Relaxed structures: Fm-3m LiF(100) on P4mm PbTiO3(100)

2 cells of LiF(100) on 1 of PbTiO3(100), with [010] along [010]; the film is strained by +4.2% and −1.8% in the plane and −0.4% along its normal. The learned potential PET-MAD placed the film on the substrate, for up to three pairs of terminations. DFT then relaxed up to 6 Å on each side of the interface, with the rest of the substrate held and the rest of the film rigid, and the same atoms of each slab alone.

The interface (18 F, 18 Li, 15 O, 5 Pb and 5 Ti atoms), relaxed in r2SCAN+rVV10:
61
Lattice="3.8953 0 0 0 4.1329 0 0 0 50.4" pbc="T T F"
O 1.945 2.581 7.469
Pb 0.01 3.959 7.481
O 1.941 0.439 9.33
Ti 1.952 2.214 9.317
O 3.893 2.579 9.349
O 1.944 2.558 11.321
Pb 0.008 4.118 11.345
O 1.948 0.443 13.255
Ti 1.948 2.231 13.255
O 0 2.542 13.255
Pb 0 0.016 15.202
O 1.948 2.542 15.202
O 1.948 0.443 17.15
Ti 1.948 2.231 17.15
O 0 2.542 17.15
Pb 0 0.016 19.098
O 1.948 2.542 19.098
O 1.948 0.458 21.043
Ti 1.952 2.227 21.017
O 3.895 2.546 21.044
O 1.947 2.529 22.992
Pb 0.002 0.05 23.101
Ti 1.948 2.225 24.832
O 1.948 0.457 24.917
O 0 2.503 24.95
F 1.948 2.466 26.92
Li 1.947 0.363 27.022
Li 0.001 2.508 27.029
F 0 0.404 27.177
Li 0 0.407 29.045
F 0 2.469 29.047
F 1.948 0.396 29.067
Li 1.948 2.463 29.104
F 0 0.402 31.046
Li 1.948 0.398 31.042
Li 0 2.467 31.043
F 1.948 2.466 31.043
Li 0 0.401 33.022
F 1.948 0.401 33.022
F 0 2.467 33.022
Li 1.948 2.467 33.022
F 0 0.401 34.996
Li 1.948 0.401 34.996
Li 0 2.467 34.996
F 1.948 2.467 34.996
Li 0 0.401 36.971
F 1.948 0.401 36.971
F 0 2.467 36.971
Li 1.948 2.467 36.971
F 0 0.401 38.945
Li 1.948 0.401 38.945
Li 0 2.467 38.945
F 1.948 2.467 38.945
Li 0.003 0.404 40.934
F 1.949 0.399 40.923
F 0.002 2.465 40.923
Li 1.951 2.47 40.934
F 0.003 0.4 42.94
Li 1.95 0.4 42.859
Li 0.003 2.466 42.859
F 1.951 2.467 42.94

The strained slab of Fm-3m LiF(100) alone (18 F and 18 Li atoms), relaxed in r2SCAN+rVV10:
36
Lattice="3.8953 0 0 0 4.1329 0 0 0 30.24" pbc="T T F"
F 0.001 0.4 7.192
F 1.949 2.47 7.191
Li 1.949 0.394 7.252
Li 0.002 2.469 7.252
Li 0 0.4 9.179
F 1.949 0.402 9.192
F 0.001 2.468 9.192
Li 1.948 2.464 9.18
F 0 0.402 11.168
Li 1.948 0.397 11.168
Li 0 2.465 11.168
F 1.948 2.469 11.167
Li 0 0.402 13.147
F 1.947 0.402 13.147
F 0 2.469 13.147
Li 1.947 2.469 13.147
F 0 0.402 15.121
Li 1.947 0.402 15.121
Li 0 2.469 15.121
F 1.947 2.469 15.121
Li 0 0.402 17.096
F 1.947 0.402 17.096
F 0 2.469 17.096
Li 1.947 2.469 17.096
F 0 0.402 19.07
Li 1.947 0.402 19.07
Li 0 2.469 19.07
F 1.947 2.469 19.07
F 1.949 0.401 21.048
F 0.001 2.467 21.048
Li 0.003 0.406 21.059
Li 1.951 2.472 21.059
Li 1.95 0.401 22.984
Li 0.002 2.468 22.984
F 0.003 0.402 23.064
F 1.95 2.468 23.064

The interface (18 F, 18 Li, 15 O, 5 Pb and 5 Ti atoms), relaxed in r2SCAN+rVV10:
61
Lattice="3.8953 0 0 0 4.1329 0 0 0 50.4" pbc="T T F"
O 0.003 2.51 7.267
O 1.948 0.468 7.377
Ti 1.946 2.236 7.455
Pb 0 0.076 9.12
O 1.948 2.512 9.265
O 1.946 0.462 11.231
O 0.001 2.549 11.228
Ti 1.941 2.227 11.251
Pb 0 0.016 13.164
O 1.948 2.542 13.164
O 1.948 0.443 15.112
Ti 1.948 2.231 15.112
O 0 2.542 15.112
Pb 0 0.016 17.059
O 1.948 2.542 17.059
O 1.948 0.443 19.007
Ti 1.948 2.231 19.007
O 0 2.542 19.007
O 1.947 2.552 20.943
Pb 0.001 4.127 20.913
O 1.947 0.436 22.926
Ti 1.948 2.216 22.942
O 3.895 2.565 22.903
Pb 0.001 3.995 24.745
O 1.947 2.581 24.807
Li 1.946 2.552 26.966
F 1.946 0.555 27.244
F 3.893 2.634 27.205
Li 3.893 0.655 27.471
Li 1.945 0.547 29.259
F 3.893 0.57 29.291
F 1.945 2.628 29.252
Li 3.893 2.652 29.255
F 1.945 0.563 31.247
Li 1.944 2.633 31.235
F 3.893 2.633 31.245
Li 3.892 0.574 31.262
Li 1.945 0.566 33.228
F 3.892 0.566 33.228
F 1.945 2.633 33.228
Li 3.892 2.633 33.228
F 1.945 0.566 35.203
Li 3.892 0.566 35.203
Li 1.945 2.633 35.203
F 3.892 2.633 35.203
Li 1.945 0.566 37.177
F 3.892 0.566 37.177
F 1.945 2.633 37.177
Li 3.892 2.633 37.177
F 1.945 0.566 39.152
Li 3.892 0.566 39.152
Li 1.945 2.633 39.152
F 3.892 2.633 39.152
Li 1.948 0.57 41.14
F 3.894 0.565 41.129
Li 0 2.636 41.14
F 1.946 2.631 41.129
F 1.947 0.566 43.146
Li 3.895 0.565 43.065
F 0 2.632 43.146
Li 1.947 2.632 43.065
